Relaxed surfaces of MnAl3Ni4 (Im-3m)

Miller indices refer to the conventional cell with roughly a = 5.7 Å. A slab's termination, or an adsorbate's site, needn't be the most stable one. Unless it was free, the lattice is the bulk crystal's, which may come from another functional.

A (110) slab (36 Al, 12 Mn and 48 Ni atoms), relaxed in r2SCAN with the first 32 atoms held:
96
Lattice="8.1286 0 0 0 11.4955 0 0 0 24.4407" pbc="T T F"
Al 0 0 11.204
Mn 4.064 0 11.204
Ni 2.032 1.437 11.204
Ni 6.096 1.437 11.204
Mn 0 2.874 11.204
Al 4.064 2.874 11.204
Ni 2.032 4.311 11.204
Ni 6.096 4.311 11.204
Al 0 5.748 11.204
Mn 4.064 5.748 11.204
Ni 2.032 7.185 11.204
Ni 6.096 7.185 11.204
Mn 0 8.622 11.204
Al 4.064 8.622 11.204
Ni 2.032 10.059 11.204
Ni 6.096 10.059 11.204
Al 2.032 0 13.236
Al 6.096 0 13.236
Ni 0 1.437 13.236
Ni 4.064 1.437 13.236
Al 2.032 2.874 13.236
Al 6.096 2.874 13.236
Ni 0 4.311 13.236
Ni 4.064 4.311 13.236
Al 2.032 5.748 13.236
Al 6.096 5.748 13.236
Ni 0 7.185 13.236
Ni 4.064 7.185 13.236
Al 2.032 8.622 13.236
Al 6.096 8.622 13.236
Ni 0 10.059 13.236
Ni 4.064 10.059 13.236
Mn 4.064 2.877 6.973
Mn 0 5.744 6.973
Mn 4.064 8.625 6.973
Mn 0 11.492 6.973
Al 0 2.886 7.077
Al 4.064 5.736 7.077
Al 0 8.633 7.077
Al 4.064 11.484 7.077
Ni 2.032 1.437 7.3
Ni 6.096 1.437 7.3
Ni 2.032 4.311 7.302
Ni 6.096 4.311 7.302
Ni 2.032 7.185 7.3
Ni 6.096 7.185 7.3
Ni 2.032 10.059 7.302
Ni 6.096 10.059 7.302
Ni 0 1.399 9.161
Ni 4.064 1.475 9.161
Al 2.004 2.876 9.2
Al 6.124 2.876 9.2
Ni 4.064 4.27 9.174
Ni 0 4.352 9.174
Al 2.06 5.746 9.2
Al 6.068 5.746 9.2
Ni 0 7.147 9.161
Ni 4.064 7.223 9.161
Al 2.004 8.624 9.2
Al 6.124 8.624 9.2
Ni 4.064 10.017 9.174
Ni 0 10.1 9.174
Al 2.06 11.493 9.2
Al 6.068 11.493 9.2
Ni 2.032 1.437 15.249
Ni 6.096 1.437 15.249
Ni 2.032 4.311 15.245
Ni 6.096 4.311 15.245
Ni 2.032 7.185 15.249
Ni 6.096 7.185 15.249
Ni 2.032 10.059 15.245
Ni 6.096 10.059 15.245
Mn 0 0.001 15.289
Al 4.064 0.002 15.252
Al 0 2.871 15.252
Mn 4.064 2.873 15.289
Mn 0 5.749 15.289
Al 4.064 5.75 15.252
Al 0 8.619 15.252
Mn 4.064 8.621 15.289
Ni 4.064 1.386 17.206
Ni 0 1.488 17.206
Ni 0 4.262 17.195
Ni 4.064 4.359 17.195
Ni 4.064 7.134 17.206
Ni 0 7.236 17.206
Ni 0 10.01 17.195
Ni 4.064 10.107 17.195
Al 2.055 2.877 17.338
Al 6.073 2.877 17.338
Al 2.009 5.744 17.338
Al 6.119 5.744 17.338
Al 2.055 8.625 17.338
Al 6.073 8.625 17.338
Al 2.009 11.492 17.338
Al 6.119 11.492 17.338

A (111) slab (24 Al, 8 Mn and 32 Ni atoms, net moment 0.1 μB), relaxed in r2SCAN with the first 20 atoms held:
64
Lattice="8.1286 0 0 4.0643 7.0395 0 0 0 27.5539" pbc="T T F"
Ni 2.032 1.173 12.118
Ni 6.096 1.173 12.118
Ni 4.064 4.693 12.118
Ni 8.129 4.693 12.118
Mn 0 0 12.947
Al 4.064 0 12.947
Al 2.032 3.52 12.947
Al 6.096 3.52 12.947
Ni 4.064 2.347 13.777
Ni 8.129 2.347 13.777
Ni 6.096 5.866 13.777
Ni 10.161 5.866 13.777
Al 2.032 1.173 14.607
Al 6.096 1.173 14.607
Al 4.064 4.693 14.607
Mn 8.129 4.693 14.607
Ni 0 0 15.436
Ni 4.064 0 15.436
Ni 2.032 3.52 15.436
Ni 6.096 3.52 15.436
Ni 8.125 4.691 7.431
Ni 2.099 1.212 7.479
Mn 12.146 7.013 7.862
Al 4.108 0.004 7.971
Al 6.108 3.526 8.013
Al 2.057 3.555 7.971
Ni 8.161 2.335 8.799
Ni 4.075 2.353 8.815
Ni 6.103 5.901 8.799
Ni 10.124 5.845 8.886
Al 6.098 1.175 9.553
Al 4.067 4.693 9.553
Al 2.049 1.183 9.719
Mn 8.111 4.683 9.681
Ni 12.173 7.028 10.404
Ni 4.09 0.01 10.491
Ni 2.054 3.537 10.491
Ni 6.061 3.5 10.463
Mn 4.067 2.348 11.298
Al 8.121 2.34 11.274
Al 6.087 5.863 11.274
Al 10.173 5.873 11.308
Al 8.123 2.35 16.249
Al 6.097 5.859 16.249
Mn 4.068 2.349 16.281
Al 10.168 5.87 16.287
Ni 1.997 1.153 17.049
Ni 6.12 1.191 17.078
Ni 4.092 4.705 17.078
Ni 8.111 4.683 17.116
Al 4.066 0.022 17.832
Al 2.052 3.51 17.832
Al 6.097 3.52 17.993
Mn 12.174 7.029 18.069
Ni 8.158 2.361 18.685
Ni 6.124 5.885 18.685
Ni 4.078 2.354 18.78
Ni 10.099 5.83 18.783
Al 6.15 1.174 19.537
Al 4.092 4.739 19.537
Al 1.984 1.145 19.57
Mn 8.058 4.652 19.725
Ni 4.089 0.087 20.078
Ni 2.12 3.498 20.078
